Relaxed structures from a DFT study of these cases:
- solid Ga(hmds)(C7H13N)H2 (C7H13N has SMILES C1CN2CCC1CC2); molecular crystal, 4 formula units per primitive cell
- gaseous Ga(hmds)(C7H13N)H2 (C7H13N has SMILES C1CN2CCC1CC2); 4 formula units per primitive cell

They can include metastable forms, forms that only their symmetry keeps from distorting, and reference structures, such as a clean host or a free molecule. Many lattices were held, and may come from another functional.

The crystal (GaSi2C13H33N2), relaxed in rev-vdW-DF2 with the lattice free:
{"group": "P2_1/c", "cell": {"a": 11.177, "b": 14.575, "c": 12.866, "beta": 121.01}, "sites": [["C", "4e", 0.0532, 0.0564, 0.6639], ["C", "4e", 0.0816, 0.7186, 0.1502], ["C", "4e", 0.146, 0.0644, 0.1453], ["C", "4e", 0.1824, 0.1312, 0.25], ["C", "4e", 0.2037, 0.1033, 0.0689], ["C", "4e", 0.2151, 0.6212, 0.3963], ["C", "4e", 0.2176, 0.5279, 0.6992], ["C", "4e", 0.2642, 0.1161, 0.6009], ["C", "4e", 0.343, 0.1323, 0.3355], ["C", "4e", 0.3536, 0.0958, 0.8657], ["C", "4e", 0.36, 0.1257, 0.1544], ["C", "4e", 0.3776, 0.5139, 0.7644], ["C", "4e", 0.3823, 0.7465, 0.8444], ["Ga", "4e", 0.3679, 0.6083, 0.1121], ["H", "4e", 0.0054, 0.1695, 0.3948], ["H", "4e", 0.018, 0.5336, 0.9302], ["H", "4e", 0.024, 0.0197, 0.7223], ["H", "4e", 0.0316, 0.13, 0.6677], ["H", "4e", 0.032, 0.0555, 0.0889], ["H", "4e", 0.049, 0.7251, 0.6876], ["H", "4e", 0.0992, 0.7477, 0.0799], ["H", "4e", 0.1319, 0.1099, 0.3005], ["H", "4e", 0.1359, 0.567, 0.3678], ["H", "4e", 0.1428, 0.2005, 0.2136], ["H", "4e", 0.1459, 0.1655, 0.0202], ["H", "4e", 0.1801, 0.6805, 0.4274], ["H", "4e", 0.1842, 0.5801, 0.6274], ["H", "4e", 0.1882, 0.5531, 0.764], ["H", "4e", 0.1899, 0.0528, 0.9998], ["H", "4e", 0.206, 0.0885, 0.508], ["H", "4e", 0.2213, 0.1846, 0.5994], ["H", "4e", 0.3006, 0.1552, 0.878], ["H", "4e", 0.3127, 0.5961, 0.4754], ["H", "4e", 0.3348, 0.5448, 0.0015], ["H", "4e", 0.3396, 0.6917, 0.8752], ["H", "4e", 0.3662, 0.7157, 0.0983], ["H", "4e", 0.3737, 0.1249, 0.6257], ["H", "4e", 0.375, 0.0954, 0.4207], ["H", "4e", 0.3774, 0.0462, 0.9385], ["H", "4e", 0.3784, 0.2001, 0.1669], ["H", "4e", 0.3847, 0.2026, 0.3588], ["H", "4e", 0.4092, 0.7165, 0.7806], ["H", "4e", 0.4218, 0.5448, 0.7133], ["H", "4e", 0.4256, 0.0983, 0.1209], ["H", "4e", 0.431, 0.544, 0.8559], ["H", "4e", 0.4541, 0.1204, 0.8791], ["H", "4e", 0.4786, 0.7285, 0.4247], ["N", "4e", 0.2929, 0.5709, 0.2104], ["N", "4e", 0.4131, 0.0858, 0.2774], ["Si", "4e", 0.2431, 0.042, 0.7105], ["Si", "4e", 0.2458, 0.6609, 0.2719]]}

A free molecule (13 C, 1 Ga, 33 H, 2 N and 2 Si atoms), relaxed in rev-vdW-DF2:
51
pbc="F F F"
H 1.324 -3.857 -2.773
H 2.932 -3.152 -3.02
H 1.218 -3.385 0.936
H 0.442 -4.256 -0.399
H 3.496 -2.291 0.613
H 4.056 -1.983 -1.042
H 2.89 -4.24 -0.795
H 0.465 -1.697 -3.185
H 2.074 -0.959 -3.05
H -0.674 -2.325 -1.145
H -0.202 -1.57 0.39
H 1.956 -0.515 0.528
H 2.785 0.001 -0.956
H -3.233 3.228 -0.131
H -4.567 2.071 -0.377
H -3.27 2.212 -1.59
H -2.755 1.79 2.748
H -2.509 0.028 2.73
H -4.077 0.715 2.256
H -2.664 -1.62 0.293
H -2.836 -0.931 -1.347
H -4.175 -0.82 -0.182
H -1.789 3.631 2.085
H -0.918 4.379 0.728
H -0.203 4.384 2.358
H -0.429 1.005 3.423
H 1.106 1.898 3.538
H 1.045 0.337 2.688
H 1.688 3.318 -0.352
H 2.489 1.907 0.367
H 2.261 3.377 1.334
H -1.157 0.198 -2.576
H 1.128 1.607 -2.09
N -0.769 1.152 0.155
C 2.014 -3.075 -2.415
C 1.01 -3.346 -0.146
C 3.155 -2.11 -0.419
C 2.331 -3.301 -0.929
C 1.381 -1.671 -2.576
C 0.186 -2.085 -0.502
C 2.268 -0.842 -0.475
C -3.483 2.224 -0.508
C -2.986 0.867 2.198
C -3.077 -0.778 -0.285
C -0.791 3.781 1.646
C 0.487 1.271 2.875
C 1.791 2.731 0.573
N 1.018 -1.099 -1.247
Si -2.483 0.89 0.375
Si 0.122 2.172 1.252
Ga -0.07 0.736 -1.578

A free molecule (13 C, 1 Ga, 33 H, 2 N and 2 Si atoms), relaxed in rev-vdW-DF2:
51
pbc="F F F"
H -2.135 -3.886 -2.168
H -3.733 -3.152 -1.937
H -0.473 -0.848 -3.583
H -0.294 -2.603 -3.404
H -2.73 0.265 -3.191
H -3.969 -0.629 -2.292
H -2.669 -2.106 -3.916
H -1.665 -3.243 0.052
H -3.106 -2.208 0.127
H 0.274 -2.413 -1.13
H 0.451 -0.67 -1.411
H -1.503 0.722 -1.238
H -2.919 0.15 -0.329
H 2.679 0.754 3.631
H 3.852 -0.517 3.196
H 2.161 -0.946 3.555
H 3.529 2.239 0.862
H 3.399 1.28 -0.631
H 4.586 0.835 0.614
H 2.053 -2.451 0.751
H 3.748 -1.923 0.642
H 2.63 -1.56 -0.687
H 2.272 3.098 2.435
H 0.876 2.767 3.484
H 0.902 4.228 2.469
H 1.746 3.024 -0.766
H 0.359 4.111 -0.519
H 0.138 2.558 -1.358
H -1.881 2.153 2.422
H -2.226 2.143 0.681
H -1.699 3.645 1.466
H -0.057 -2.21 1.781
H -2.008 -0.319 2.029
N 0.684 0.53 1.092
C -2.651 -2.948 -1.906
C -0.754 -1.709 -2.953
C -2.881 -0.521 -2.435
C -2.283 -1.851 -2.917
C -2.234 -2.473 -0.491
C -0.244 -1.518 -1.504
C -2.191 -0.127 -1.106
C 2.805 -0.19 3.077
C 3.563 1.217 0.457
C 2.708 -1.636 0.409
C 1.176 3.16 2.498
C 0.673 3.053 -0.529
C -1.554 2.551 1.45
N -1.377 -1.256 -0.572
Si 2.346 0.012 1.258
Si 0.275 2.224 1.124
Ga -0.653 -0.804 1.41
